Relaxed structures from a DFT study of Si on Mo's site in free-standing monolayer 2H-MoTe2

They can include metastable forms and reference structures, such as a clean host or a free molecule. Learned potentials proposed many of the starting structures, and made any amorphous part.

A slab (Mo35SiTe72, charge +1, net moment 3 μB), relaxed in HSE06:
108
Lattice="21.0747 0 0 -10.5374 18.2512 0 0 0 20" pbc="T T F"
Te 7.056 2.036 8.211
Te 10.544 2.033 8.201
Te 14.041 2.016 8.218
Te 17.542 2.019 8.224
Te -0.038 2.133 8.225
Te 3.579 2.066 8.169
Te -1.765 5.127 8.153
Te 1.787 5.094 8.187
Te 5.292 5.093 8.211
Te 8.797 5.079 8.205
Te 12.301 5.072 8.212
Te 15.807 5.079 8.21
Te -3.517 8.12 8.207
Te 0.006 8.105 8.226
Te 3.519 8.12 8.2
Te 7.033 8.115 8.201
Te 10.543 8.117 8.212
Te 14.051 8.112 8.2
Te -5.263 11.145 8.207
Te 1.743 11.148 8.202
Te 5.25 11.135 8.204
Te 12.302 11.15 8.21
Te -1.759 11.152 8.202
Te 8.766 11.152 8.218
Te -6.98 14.159 8.153
Te -3.515 14.204 8.226
Te -0.011 14.187 8.202
Te 3.492 14.183 8.227
Te 6.953 14.152 8.154
Te 10.52 14.182 8.224
Te -8.709 17.152 8.225
Te -1.745 17.239 8.2
Te 1.731 17.231 8.204
Te 5.195 17.197 8.154
Te -5.233 17.252 8.187
Te 8.717 17.201 8.403
Mo 10.53 0.009 9.997
Mo 3.629 0.064 9.995
Si 1.01 0.583 9.991
Mo 12.29 3.038 9.998
Mo 1.87 3.111 9.995
Mo 5.297 3.058 9.996
Mo 8.804 3.053 9.997
Mo 15.792 3.054 9.998
Mo -1.822 3.192 9.996
Mo 0.002 6.047 9.996
Mo -3.494 6.093 9.997
Mo 3.521 6.107 9.996
Mo 7.046 6.098 9.997
Mo 10.546 6.089 9.997
Mo 14.057 6.096 9.997
Mo -1.762 9.131 9.997
Mo 1.77 9.128 9.997
Mo 5.273 9.115 9.997
Mo 8.776 9.125 9.998
Mo 12.308 9.126 9.997
Mo 15.799 9.121 9.997
Mo 3.497 12.141 9.998
Mo 10.541 12.149 9.998
Mo -7.007 12.179 9.997
Mo -3.511 12.16 9.997
Mo -0.009 12.162 9.997
Mo 6.983 12.169 9.998
Mo 8.656 15.043 10.001
Mo -8.685 15.077 9.996
Mo -5.299 15.23 9.996
Mo -1.747 15.22 9.997
Mo 1.726 15.209 9.998
Mo 5.274 15.212 10
Mo -3.488 18.247 9.996
Mo 3.493 18.214 9.999
Mo 6.818 18.227 10.001
Te 8.706 17.194 11.611
Te 7.056 2.036 11.782
Te 10.544 2.033 11.793
Te 14.04 2.017 11.778
Te 17.543 2.023 11.773
Te -0.038 2.129 11.762
Te 3.579 2.066 11.822
Te -1.764 5.127 11.839
Te 1.787 5.092 11.805
Te 5.291 5.092 11.782
Te 8.797 5.079 11.789
Te 12.301 5.072 11.783
Te 15.807 5.08 11.785
Te -3.516 8.12 11.786
Te 0.006 8.105 11.767
Te 3.519 8.12 11.794
Te 7.032 8.115 11.793
Te 10.543 8.117 11.783
Te 14.051 8.112 11.795
Te -5.263 11.146 11.786
Te 1.743 11.148 11.792
Te 5.25 11.134 11.792
Te 12.303 11.149 11.785
Te -1.759 11.152 11.792
Te 8.767 11.151 11.778
Te 6.952 14.149 11.847
Te -6.979 14.16 11.839
Te -3.515 14.204 11.767
Te -0.012 14.187 11.792
Te 3.49 14.182 11.77
Te 10.523 14.181 11.773
Te -8.713 17.154 11.762
Te -1.746 17.239 11.794
Te 1.73 17.231 11.792
Te 5.192 17.197 11.847
Te -5.234 17.252 11.805

A slab (Mo35SiTe72, charge +1, net moment 1 μB), relaxed in HSE06:
108
Lattice="21.0747 0 0 -10.5374 18.2512 0 0 0 20" pbc="T T F"
Te 6.945 14.143 8.13
Te 5.192 17.199 8.121
Te 7.055 2.038 8.216
Te 10.539 2.038 8.2
Te 14.034 2.018 8.225
Te 3.582 2.063 8.171
Te 17.527 2.055 8.215
Te -0.043 2.165 8.232
Te -1.767 5.144 8.161
Te 1.791 5.099 8.191
Te 5.292 5.093 8.212
Te 8.795 5.083 8.209
Te 12.297 5.077 8.214
Te 15.801 5.093 8.211
Te -3.511 8.127 8.207
Te 0.011 8.109 8.226
Te 3.52 8.12 8.203
Te 7.032 8.115 8.203
Te 10.542 8.12 8.211
Te 14.055 8.116 8.204
Te -5.243 11.138 8.201
Te 1.748 11.148 8.202
Te 5.244 11.126 8.196
Te 12.319 11.141 8.214
Te -1.747 11.153 8.208
Te 8.762 11.158 8.237
Te -6.958 14.146 8.171
Te 10.553 14.149 8.211
Te -3.501 14.2 8.227
Te -0.002 14.189 8.2
Te 3.504 14.188 8.247
Te -8.713 17.147 8.24
Te -5.229 17.249 8.188
Te -1.744 17.24 8.207
Te 1.731 17.236 8.208
Te 8.818 17.253 8.643
Mo 7.047 -0.002 10
Mo 10.532 0.018 10
Mo 17.262 0.02 10
Mo 3.634 0.063 10
Si 1.035 0.612 10.001
Mo 12.282 3.04 10
Mo 1.876 3.117 10
Mo 5.295 3.062 10
Mo 8.803 3.055 10
Mo 15.784 3.067 10
Mo -1.833 3.204 10
Mo -3.495 6.105 10
Mo 0.004 6.054 10
Mo 3.525 6.107 10
Mo 7.041 6.098 10
Mo 10.544 6.094 10
Mo 14.055 6.1 10
Mo -5.264 9.123 10
Mo -1.755 9.129 10
Mo 1.771 9.13 10
Mo 5.273 9.117 10
Mo 8.774 9.117 10
Mo 12.309 9.12 10
Mo 3.505 12.125 10
Mo 10.563 12.146 10
Mo -6.974 12.152 10
Mo -3.502 12.155 10
Mo 0.004 12.168 10
Mo 6.946 12.178 10
Mo 8.652 14.931 10
Mo -8.674 15.078 10
Mo -5.273 15.232 10
Mo -1.735 15.215 10
Mo 1.723 15.218 10
Mo 5.305 15.248 10
Mo 3.51 18.205 10
Te 8.818 17.252 11.357
Te 7.055 2.039 11.784
Te 10.539 2.038 11.799
Te 14.034 2.018 11.775
Te 3.582 2.063 11.829
Te 17.527 2.055 11.785
Te -0.044 2.165 11.768
Te -1.767 5.144 11.839
Te 1.791 5.099 11.809
Te 5.292 5.093 11.788
Te 8.795 5.083 11.791
Te 12.297 5.077 11.785
Te 15.801 5.093 11.788
Te -3.511 8.127 11.793
Te 0.011 8.109 11.774
Te 3.52 8.12 11.796
Te 7.032 8.115 11.797
Te 10.542 8.12 11.788
Te 14.055 8.116 11.796
Te -5.243 11.138 11.798
Te 1.747 11.148 11.798
Te 5.244 11.126 11.803
Te 12.319 11.141 11.786
Te -1.747 11.153 11.792
Te 8.762 11.157 11.763
Te -6.958 14.146 11.829
Te 10.554 14.148 11.789
Te -3.501 14.2 11.773
Te -0.002 14.189 11.8
Te 3.504 14.188 11.753
Te -8.714 17.147 11.76
Te -5.23 17.249 11.811
Te -1.744 17.24 11.793
Te 1.731 17.236 11.792
Te 6.945 14.143 11.87
Te 5.192 17.199 11.879

A slab (Mo35SiTe72, net moment 2 μB), relaxed in HSE06:
108
Lattice="21.0747 0 0 -10.5374 18.2512 0 0 0 20" pbc="T T F"
Te 7.056 2.036 8.216
Te 10.547 2.033 8.207
Te 14.046 2.017 8.22
Te 17.551 2.02 8.233
Te -0.038 2.131 8.235
Te 3.571 2.062 8.191
Te -1.759 5.14 8.157
Te 1.786 5.103 8.186
Te 5.291 5.092 8.216
Te 8.799 5.08 8.211
Te 12.307 5.073 8.216
Te 15.816 5.079 8.217
Te -3.513 8.127 8.209
Te 0.008 8.113 8.228
Te 3.519 8.121 8.205
Te 7.035 8.117 8.207
Te 10.547 8.121 8.216
Te 14.056 8.115 8.205
Te -5.256 11.146 8.209
Te 1.743 11.149 8.204
Te 5.247 11.134 8.207
Te -1.756 11.154 8.205
Te 8.769 11.156 8.22
Te 12.306 11.158 8.217
Te 6.948 14.146 8.16
Te -6.965 14.158 8.157
Te -3.508 14.202 8.228
Te -0.011 14.186 8.204
Te 3.482 14.178 8.222
Te 10.525 14.19 8.233
Te -8.71 17.153 8.235
Te -5.225 17.247 8.186
Te -1.745 17.238 8.205
Te 1.728 17.228 8.207
Te 5.187 17.195 8.16
Te 8.723 17.204 8.379
Mo 3.641 0.035 10.001
Mo 10.53 0.007 10
Si 1.031 0.596 10.003
Mo 12.294 3.039 9.999
Mo 1.851 3.135 10.001
Mo 5.302 3.061 10
Mo 8.805 3.052 10
Mo 15.794 3.052 9.999
Mo -1.812 3.211 10
Mo -3.488 6.109 10
Mo 0.014 6.063 10
Mo 3.52 6.107 10
Mo 7.046 6.099 10
Mo 10.55 6.091 10
Mo 14.062 6.098 10
Mo -5.268 9.126 10
Mo -1.76 9.136 10
Mo 1.77 9.133 10
Mo 5.272 9.115 10
Mo 8.779 9.127 9.999
Mo 12.312 9.129 10
Mo 3.492 12.143 9.999
Mo -6.991 12.176 10
Mo -3.506 12.159 10
Mo -0.008 12.163 10
Mo 6.979 12.16 9.999
Mo 10.54 12.151 9.999
Mo -8.662 15.077 10
Mo 8.65 15.073 9.998
Mo -5.28 15.232 10
Mo -1.743 15.218 10
Mo 1.724 15.204 9.999
Mo 5.248 15.197 9.999
Mo -3.488 18.246 10
Mo 3.483 18.215 9.999
Mo 6.841 18.206 9.998
Te 8.726 17.205 11.614
Te 7.056 2.036 11.784
Te 10.547 2.033 11.793
Te 14.046 2.016 11.778
Te 17.55 2.018 11.765
Te -0.038 2.133 11.768
Te 3.572 2.062 11.811
Te -1.76 5.141 11.843
Te 1.787 5.103 11.815
Te 5.291 5.093 11.784
Te 8.799 5.08 11.789
Te 12.307 5.073 11.783
Te 15.816 5.078 11.782
Te -3.513 8.127 11.791
Te 0.008 8.113 11.771
Te 3.519 8.121 11.795
Te 7.035 8.118 11.793
Te 10.547 8.121 11.783
Te 14.056 8.115 11.794
Te -5.256 11.145 11.791
Te 1.743 11.149 11.795
Te 5.247 11.134 11.792
Te -1.756 11.154 11.795
Te 8.769 11.156 11.778
Te 12.306 11.158 11.782
Te 6.948 14.147 11.837
Te -6.965 14.157 11.843
Te -3.507 14.201 11.772
Te -0.01 14.186 11.795
Te 3.483 14.178 11.776
Te 10.523 14.19 11.765
Te -8.709 17.152 11.768
Te -5.224 17.246 11.815
Te -1.744 17.238 11.795
Te 1.729 17.228 11.792
Te 5.188 17.195 11.837

A slab (Mo35SiTe72, charge +2, net moment 2 μB), relaxed in rev-vdW-DF2:
108
Lattice="21.2289 0 0 -10.6145 18.3848 0 0 0 20" pbc="T T F"
Te 3.596 2.076 8.145
Te -1.783 5.173 8.144
Te -7.026 14.254 8.144
Te 7.011 14.26 8.099
Te 5.24 17.327 8.098
Te 10.615 2.049 8.176
Te 14.139 2.03 8.201
Te 7.102 2.052 8.19
Te 17.653 2.07 8.169
Te -0.06 2.167 8.211
Te 1.799 5.132 8.164
Te 5.328 5.124 8.19
Te 8.855 5.112 8.181
Te 12.383 5.109 8.189
Te 15.914 5.123 8.193
Te -3.543 8.185 8.185
Te 0.009 8.17 8.206
Te 3.547 8.178 8.18
Te 7.082 8.168 8.176
Te 10.616 8.17 8.189
Te 14.152 8.171 8.173
Te -5.298 11.224 8.185
Te -1.766 11.237 8.182
Te 1.763 11.234 8.179
Te 5.298 11.217 8.184
Te 8.828 11.229 8.202
Te 12.394 11.22 8.193
Te -3.534 14.307 8.206
Te -0.004 14.295 8.179
Te 3.535 14.298 8.222
Te 10.619 14.253 8.168
Te -8.768 17.25 8.211
Te -5.27 17.376 8.164
Te -1.758 17.367 8.18
Te 1.749 17.364 8.184
Te 8.866 17.376 8.612
Mo 7.097 -0.001 10
Mo 10.609 0.016 10
Mo 3.653 0.06 10
Mo 17.391 0.05 10
Si 1.049 0.606 10.001
Mo 1.878 3.134 10
Mo 5.329 3.076 10
Mo 8.864 3.076 10
Mo 12.373 3.058 10
Mo 15.914 3.072 10
Mo 19.353 3.201 10.001
Mo -3.523 6.145 10
Mo 0.004 6.094 10
Mo 3.548 6.146 10
Mo 7.096 6.138 10
Mo 10.614 6.128 10
Mo 14.151 6.145 10
Mo -1.775 9.2 10
Mo 1.787 9.199 10
Mo 5.318 9.18 10
Mo 8.835 9.186 10
Mo 12.398 9.182 10
Mo 15.91 9.186 10
Mo -3.534 12.247 10
Mo 3.535 12.226 10
Mo 10.618 12.246 10
Mo -7.055 12.261 10
Mo 0 12.257 10
Mo 7.04 12.289 10
Mo 8.739 15.036 10
Mo 12.448 15.16 10
Mo -5.334 15.341 10
Mo -1.754 15.332 10
Mo 1.741 15.333 10
Mo 5.367 15.355 10
Mo 3.548 18.337 10
Te 8.866 17.376 11.388
Te 10.615 2.049 11.824
Te 14.138 2.03 11.799
Te 7.102 2.052 11.81
Te 17.653 2.07 11.832
Te -0.06 2.167 11.79
Te 1.799 5.132 11.836
Te 5.328 5.125 11.81
Te 8.855 5.113 11.819
Te 12.383 5.109 11.811
Te 15.914 5.123 11.807
Te -3.543 8.185 11.815
Te 0.009 8.171 11.794
Te 3.547 8.178 11.82
Te 7.082 8.168 11.823
Te 10.616 8.17 11.811
Te 14.152 8.171 11.827
Te -5.298 11.224 11.815
Te -1.766 11.237 11.818
Te 1.763 11.234 11.821
Te 5.298 11.217 11.816
Te 8.828 11.229 11.798
Te 12.394 11.22 11.807
Te -3.534 14.307 11.794
Te -0.004 14.295 11.821
Te 3.535 14.298 11.778
Te 10.619 14.253 11.831
Te -8.768 17.25 11.789
Te -5.27 17.376 11.837
Te -1.758 17.367 11.82
Te 1.749 17.364 11.816
Te 3.596 2.076 11.856
Te -1.783 5.173 11.856
Te -7.026 14.254 11.856
Te 7.011 14.26 11.901
Te 5.24 17.327 11.902

A slab (Mo80SiTe162, charge +2, net moment 2 μB), relaxed in r2SCAN+rVV10:
243
Lattice="31.8562 0 0 -15.9281 27.5883 0 0 0 20" pbc="T T F"
Te 12.311 23.448 8.118
Te 10.533 26.527 8.119
Te 14.167 2.05 8.202
Te 17.693 2.049 8.204
Te 24.747 2.035 8.219
Te 3.618 2.087 8.158
Te 7.123 2.059 8.207
Te 10.643 2.054 8.202
Te 21.216 2.05 8.197
Te 28.273 2.072 8.196
Te -0.05 2.158 8.227
Te 1.808 5.133 8.188
Te 5.345 5.137 8.208
Te 8.876 5.124 8.2
Te 12.403 5.118 8.203
Te 15.931 5.115 8.202
Te 19.46 5.116 8.202
Te 22.993 5.116 8.206
Te 26.528 5.131 8.209
Te -1.785 5.175 8.163
Te -3.551 8.193 8.204
Te 0.013 8.174 8.223
Te 3.561 8.191 8.196
Te 7.099 8.189 8.202
Te 10.633 8.183 8.203
Te 14.165 8.179 8.202
Te 17.698 8.178 8.203
Te 21.231 8.179 8.203
Te 24.764 8.187 8.198
Te -5.314 11.246 8.205
Te -1.768 11.241 8.201
Te 1.775 11.242 8.203
Te 5.318 11.245 8.205
Te 8.858 11.244 8.202
Te 12.395 11.24 8.202
Te 15.931 11.239 8.203
Te 19.466 11.24 8.202
Te 23.003 11.243 8.204
Te -7.08 14.304 8.202
Te -3.54 14.304 8.205
Te 0 14.303 8.206
Te 3.541 14.304 8.204
Te 7.08 14.301 8.202
Te 10.621 14.299 8.204
Te 14.16 14.297 8.202
Te 17.699 14.298 8.203
Te 21.238 14.3 8.204
Te -8.845 17.363 8.205
Te -5.31 17.369 8.205
Te -1.771 17.369 8.204
Te 1.768 17.368 8.204
Te 5.306 17.364 8.204
Te 8.841 17.357 8.206
Te 12.384 17.35 8.197
Te 15.927 17.357 8.206
Te 19.472 17.355 8.198
Te -10.607 20.416 8.204
Te -7.076 20.436 8.201
Te -3.54 20.436 8.206
Te -0.003 20.434 8.204
Te 3.534 20.432 8.207
Te 7.066 20.425 8.197
Te 10.601 20.404 8.201
Te 14.137 20.416 8.219
Te 17.709 20.411 8.208
Te -12.335 23.456 8.162
Te -8.84 23.512 8.223
Te -5.302 23.504 8.203
Te -1.769 23.503 8.204
Te 1.763 23.501 8.204
Te 5.293 23.495 8.197
Te 8.834 23.493 8.239
Te 15.932 23.452 8.197
Te -14.082 26.465 8.226
Te -10.575 26.587 8.188
Te -7.052 26.576 8.196
Te -3.529 26.571 8.205
Te -0.002 26.569 8.202
Te 3.523 26.567 8.206
Te 7.041 26.567 8.201
Te 14.166 26.572 8.626
Mo 7.114 0.005 10
Mo 10.632 0.011 10
Mo 14.164 0.007 10
Mo 17.689 0.005 10
Mo 21.218 0.013 10
Mo 28.009 0.036 10
Mo 3.653 0.077 10
Si 1.059 0.61 10.001
Mo 1.894 3.122 10
Mo 5.343 3.083 10
Mo 8.882 3.084 10
Mo 12.404 3.074 10
Mo 15.93 3.074 10
Mo 19.462 3.072 10
Mo 22.98 3.064 10
Mo 26.524 3.081 10
Mo 29.995 3.201 10.001
Mo -3.531 6.146 10
Mo 0.006 6.095 10
Mo 7.111 6.149 10
Mo 10.635 6.14 10
Mo 14.167 6.139 10
Mo 17.697 6.136 10
Mo 21.227 6.137 10
Mo 24.765 6.149 10
Mo 3.56 6.156 10
Mo -1.775 9.2 10
Mo 1.796 9.199 10
Mo 5.324 9.2 10
Mo 8.863 9.205 10
Mo 12.399 9.2 10
Mo 15.931 9.198 10
Mo 19.466 9.2 10
Mo 23.002 9.199 10
Mo 26.532 9.201 10
Mo -7.083 12.265 10
Mo -3.537 12.258 10
Mo 0.001 12.255 10
Mo 3.543 12.262 10
Mo 7.088 12.262 10
Mo 10.626 12.259 10
Mo 14.161 12.26 10
Mo 17.7 12.259 10
Mo 21.233 12.26 10
Mo -8.848 15.322 10
Mo -5.313 15.324 10
Mo -1.771 15.325 10
Mo 1.772 15.324 10
Mo 5.312 15.322 10
Mo 8.848 15.317 10
Mo 12.391 15.32 10
Mo 15.928 15.317 10
Mo 19.468 15.322 10
Mo -7.08 18.395 10
Mo -3.541 18.391 10
Mo -0.002 18.391 10
Mo 3.538 18.387 10
Mo 7.074 18.39 10
Mo 10.62 18.37 10
Mo 14.144 18.372 10
Mo 17.708 18.374 10
Mo 21.236 18.378 10
Mo 8.84 21.419 10
Mo 15.931 21.433 10
Mo -12.37 21.459 10
Mo -8.847 21.45 10
Mo -5.313 21.462 10
Mo -1.77 21.46 10
Mo 1.765 21.458 10
Mo 5.309 21.457 10
Mo 12.345 21.475 10
Mo 14.034 24.24 10
Mo 17.774 24.376 10
Mo -10.644 24.546 10
Mo -7.062 24.544 10
Mo -3.536 24.526 10
Mo -0.002 24.527 10
Mo 3.535 24.519 10
Mo 7.041 24.535 10
Mo 10.666 24.55 10
Mo 8.84 27.543 10
Te 14.166 26.572 11.374
Te 14.167 2.05 11.798
Te 17.693 2.049 11.796
Te 24.747 2.035 11.781
Te 3.618 2.087 11.843
Te 7.124 2.059 11.793
Te 10.643 2.054 11.798
Te 21.216 2.05 11.803
Te 28.273 2.072 11.804
Te -0.05 2.158 11.775
Te 1.808 5.134 11.812
Te 5.345 5.137 11.792
Te 8.876 5.124 11.8
Te 12.403 5.118 11.797
Te 15.931 5.115 11.798
Te 19.46 5.116 11.798
Te 22.993 5.116 11.794
Te 26.528 5.131 11.792
Te -1.785 5.176 11.837
Te -3.551 8.193 11.796
Te 0.013 8.174 11.776
Te 3.561 8.191 11.804
Te 7.099 8.189 11.798
Te 10.633 8.183 11.797
Te 14.165 8.179 11.798
Te 17.698 8.178 11.797
Te 21.231 8.179 11.797
Te 24.764 8.187 11.802
Te -5.314 11.246 11.795
Te -1.768 11.241 11.799
Te 1.775 11.242 11.797
Te 5.318 11.245 11.795
Te 8.858 11.244 11.798
Te 12.395 11.24 11.798
Te 15.931 11.239 11.796
Te 19.466 11.24 11.798
Te 23.003 11.243 11.796
Te -7.08 14.304 11.798
Te -3.54 14.304 11.794
Te 0 14.303 11.794
Te 3.541 14.304 11.796
Te 7.08 14.301 11.798
Te 10.621 14.299 11.796
Te 14.16 14.297 11.798
Te 17.699 14.298 11.797
Te 21.238 14.3 11.796
Te -8.845 17.363 11.795
Te -5.31 17.369 11.794
Te -1.771 17.369 11.796
Te 1.768 17.368 11.796
Te 5.306 17.364 11.796
Te 8.841 17.357 11.794
Te 12.384 17.35 11.803
Te 15.927 17.357 11.794
Te 19.472 17.355 11.801
Te -10.607 20.416 11.796
Te -7.076 20.436 11.799
Te -3.54 20.436 11.794
Te -0.003 20.434 11.796
Te 3.534 20.432 11.793
Te 7.066 20.425 11.802
Te 10.601 20.404 11.799
Te 14.137 20.416 11.781
Te 17.709 20.411 11.791
Te -12.335 23.456 11.837
Te -8.84 23.512 11.777
Te -5.302 23.504 11.797
Te -1.769 23.503 11.796
Te 1.763 23.501 11.796
Te 5.293 23.495 11.802
Te 8.834 23.493 11.761
Te 15.932 23.452 11.803
Te -14.083 26.465 11.775
Te -10.575 26.587 11.813
Te -7.051 26.576 11.804
Te -3.529 26.571 11.795
Te -0.002 26.569 11.798
Te 3.523 26.567 11.794
Te 7.041 26.567 11.799
Te 12.311 23.449 11.882
Te 10.533 26.527 11.881

A slab (Mo35SiTe72, charge +1, net moment 3 μB), relaxed in rev-vdW-DF2:
108
Lattice="21.2289 0 0 -10.6145 18.3848 0 0 0 20" pbc="T T F"
Te 7.006 14.233 8.062
Te 5.216 17.336 8.063
Te 8.676 17.266 8.146
Te 7.08 2.05 8.229
Te 14.143 2.047 8.186
Te 3.558 2.054 8.234
Te 10.608 2.051 8.194
Te 17.689 2.091 8.17
Te 1.785 5.094 8.231
Te 5.315 5.106 8.228
Te 8.851 5.11 8.203
Te 12.387 5.114 8.201
Te 15.925 5.129 8.203
Te -1.767 5.165 8.179
Te -3.537 8.184 8.207
Te 0.009 8.163 8.231
Te 3.541 8.163 8.201
Te 7.08 8.161 8.193
Te 10.622 8.17 8.2
Te 14.158 8.173 8.192
Te -5.296 11.23 8.206
Te -1.77 11.235 8.199
Te 1.757 11.225 8.189
Te 5.294 11.207 8.176
Te 8.844 11.225 8.184
Te 12.404 11.227 8.201
Te -7.025 14.272 8.178
Te -3.541 14.311 8.231
Te -0.016 14.294 8.189
Te 3.513 14.285 8.181
Te 10.655 14.274 8.168
Te -5.311 17.384 8.231
Te -1.775 17.37 8.202
Te 1.739 17.366 8.177
Te -0.066 2.079 8.33
Te -8.845 17.289 8.326
Mo 17.503 0.001 9.896
Mo 8.751 15.157 9.895
Mo 5.336 15.337 9.94
Mo 7.095 -0.001 10.035
Mo 10.611 0.01 10.007
Mo 8.86 3.074 10.022
Mo 12.382 3.06 10.002
Mo 15.916 3.068 9.992
Mo -1.851 3.209 10.046
Mo -3.52 6.144 10.02
Mo -0.002 6.107 10.042
Mo 3.547 6.146 10.034
Mo 7.093 6.136 10.022
Mo 10.618 6.13 10.012
Mo 14.158 6.142 10.012
Mo -1.771 9.203 10.021
Mo 1.786 9.199 10.018
Mo 5.314 9.185 10.006
Mo 8.841 9.193 10.001
Mo 12.398 9.189 10.012
Mo 15.915 9.189 10.017
Mo -3.53 12.25 10.021
Mo 3.536 12.238 9.988
Mo 10.616 12.25 9.99
Mo -7.054 12.264 10.019
Mo 0 12.257 10.009
Mo 7.053 12.272 9.973
Mo -8.761 15.179 10.044
Mo -5.327 15.331 10.042
Mo -1.755 15.333 10.018
Mo 1.752 15.328 9.988
Mo 3.541 18.357 9.974
Mo 3.62 0.05 10.089
Mo 1.853 3.11 10.089
Mo 5.318 3.071 10.053
Si 0.915 0.527 10.214
Te 8.998 17.451 11.302
Te 10.628 2.045 11.827
Te 14.153 2.023 11.794
Te 17.668 2.001 11.788
Te 7.11 2.05 11.845
Te 5.33 5.133 11.844
Te 8.86 5.116 11.835
Te 12.389 5.104 11.817
Te 15.92 5.103 11.815
Te -3.543 8.187 11.831
Te 0.011 8.187 11.824
Te 3.553 8.192 11.838
Te 7.086 8.182 11.827
Te 10.615 8.178 11.817
Te 14.151 8.171 11.835
Te -5.297 11.223 11.831
Te -1.759 11.241 11.835
Te 1.777 11.247 11.821
Te 5.311 11.241 11.803
Te 8.829 11.245 11.793
Te 12.379 11.236 11.814
Te -3.52 14.301 11.824
Te 0.014 14.3 11.822
Te 3.554 14.308 11.763
Te 7.05 14.308 11.804
Te 10.567 14.3 11.786
Te 5.303 17.336 11.804
Te -1.744 17.366 11.839
Te 1.776 17.363 11.804
Te 3.594 2.075 11.927
Te -0.057 2.241 11.938
Te -1.792 5.185 11.895
Te 1.799 5.152 11.879
Te -7.022 14.241 11.894
Te -8.705 17.214 11.938
Te -5.254 17.367 11.879
